Relaxed structures from a DFT study of gaseous InCl2(NiPr2); name: dichloro(diisopropylamido)indium

They can include metastable forms and fragments. An ion may have rearranged or come apart. Learned potentials proposed many of the starting structures.

The neutral form of InCl2(NiPr2) (6 C, 2 Cl, 14 H, 1 In and 1 N atoms, singlet), relaxed in ωB97X-D3(BJ):
24
pbc="F F F"
In 0.911 1.951 -0.019
Cl 2.114 2.936 -1.726
Cl 1.061 3.25 1.89
C 0.804 -1.509 -1.497
C -0.332 -0.501 -1.293
C -0.49 0.407 -2.508
N -0.175 0.287 -0.069
C -0.477 -0.392 1.199
C 0.773 -0.633 2.053
C -1.547 0.374 1.98
H 0.635 -2.127 -2.394
H 0.898 -2.185 -0.634
H 1.764 -0.978 -1.623
H -1.276 -1.066 -1.178
H -0.724 -0.183 -3.407
H -1.306 1.13 -2.35
H 0.437 0.964 -2.721
H -0.893 -1.378 0.929
H 0.533 -1.21 2.96
H 1.207 0.326 2.388
H 1.537 -1.182 1.484
H -1.819 -0.154 2.908
H -2.453 0.499 1.368
H -1.18 1.375 2.261

The cation of InCl2(NiPr2) (6 C, 2 Cl, 14 H, 1 In and 1 N atoms, charge +1, doublet), relaxed in ωB97X-D3(BJ):
24
pbc="F F F"
In 1.272 1.857 -0.029
Cl 3.323 1.445 -0.876
Cl 0.159 3.641 0.793
C 0.527 -1.506 -1.757
C -0.454 -0.429 -1.25
C -0.606 0.731 -2.231
N 0.061 0.091 -0.001
C -0.223 -0.552 1.264
C 0.932 -0.272 2.222
C -1.568 -0.003 1.784
H 0.14 -1.915 -2.701
H 0.626 -2.332 -1.038
H 1.522 -1.073 -1.944
H -1.431 -0.901 -1.047
H -1.03 0.385 -3.185
H -1.27 1.515 -1.835
H 0.382 1.164 -2.484
H -0.326 -1.636 1.082
H 0.772 -0.772 3.187
H 0.997 0.811 2.453
H 1.893 -0.626 1.815
H -1.8 -0.494 2.741
H -2.387 -0.211 1.082
H -1.508 1.083 1.954

The anion of InCl2(NiPr2) (6 C, 2 Cl, 14 H, 1 In and 1 N atoms, charge -1, doublet), relaxed in ωB97X-D3(BJ):
24
pbc="F F F"
In 0.055 1.101 -2.398
Cl -0.591 3.461 -2.132
Cl -1.709 -0.037 -3.684
C -1.755 -1.374 -0.078
C -0.258 -1.027 -0.119
C 0.48 -1.958 -1.093
N -0.056 0.378 -0.435
C 0.542 1.207 0.598
C 1.977 0.795 0.975
C -0.346 1.312 1.849
H -2.27 -0.745 0.664
H -2.209 -1.177 -1.062
H -1.922 -2.436 0.182
H 0.155 -1.233 0.887
H 0.346 -3.02 -0.817
H 1.557 -1.728 -1.102
H 0.091 -1.829 -2.117
H 0.6 2.226 0.177
H 2.007 -0.22 1.407
H 2.414 1.487 1.718
H 2.616 0.8 0.078
H -0.459 0.334 2.35
H 0.083 2.015 2.585
H -1.347 1.669 1.565

The neutral form of InCl(NiPr2) (6 C, 1 Cl, 14 H, 1 In and 1 N atoms, doublet), relaxed in ωB97X-D3(BJ):
23
pbc="F F F"
In 0.614 2.109 1.127
Cl -0.671 2.647 3.057
C -1.019 1.572 -1.719
C -0.193 0.37 -1.267
C 1.178 0.349 -1.957
N -0.126 0.341 0.194
C 0.226 -0.965 0.762
C 0.874 -0.816 2.137
C -1.043 -1.823 0.869
H -1.15 1.58 -2.812
H -0.512 2.52 -1.454
H -2.009 1.567 -1.24
H -0.737 -0.544 -1.575
H 1.8 -0.485 -1.597
H 1.072 0.244 -3.049
H 1.718 1.289 -1.752
H 0.944 -1.49 0.103
H 1.846 -0.293 2.068
H 0.215 -0.256 2.821
H 1.067 -1.799 2.591
H -0.8 -2.834 1.235
H -1.755 -1.354 1.565
H -1.54 -1.928 -0.107

The cation of InCl(NiPr2) (6 C, 1 Cl, 14 H, 1 In and 1 N atoms, charge +1, singlet), relaxed in ωB97X-D3(BJ):
23
pbc="F F F"
In -0.691 1.411 1.605
Cl -1.401 2.776 3.2
C -0.916 2.001 -1.169
C -0.203 0.653 -1.165
C 1.207 0.75 -1.742
N -0.217 0.155 0.215
C 0.414 -1.105 0.626
C 0.326 -1.185 2.146
C -0.26 -2.297 -0.051
H -1.009 2.428 -2.177
H -0.335 2.753 -0.588
H -1.944 1.916 -0.769
H -0.801 -0.046 -1.777
H 1.701 -0.232 -1.773
H 1.173 1.132 -2.774
H 1.83 1.433 -1.14
H 1.482 -1.085 0.346
H 0.892 -0.36 2.63
H -0.731 -1.177 2.481
H 0.767 -2.109 2.546
H 0.222 -3.236 0.261
H -1.328 -2.343 0.216
H -0.179 -2.233 -1.146

The anion of InCl(NiPr2) (6 C, 1 Cl, 14 H, 1 In and 1 N atoms, charge -1, singlet), relaxed in ωB97X-D3(BJ):
23
pbc="F F F"
In 0.432 2.051 2.022
Cl 0.473 4.055 0.386
C -1.29 1.239 -1.254
C -0.047 0.445 -0.823
C 1.21 0.976 -1.529
N 0.111 0.441 0.625
C 0.048 -0.862 1.257
C -1.318 -1.56 1.108
C 1.186 -1.812 0.835
H -1.421 1.227 -2.353
H -1.196 2.286 -0.928
H -2.193 0.81 -0.789
H -0.196 -0.594 -1.182
H 2.084 0.361 -1.257
H 1.098 0.96 -2.629
H 1.404 2.013 -1.215
H 0.185 -0.685 2.343
H -2.115 -0.903 1.491
H -1.544 -1.782 0.051
H -1.351 -2.515 1.664
H 1.148 -2.766 1.392
H 1.132 -2.052 -0.241
H 2.16 -1.333 1.024
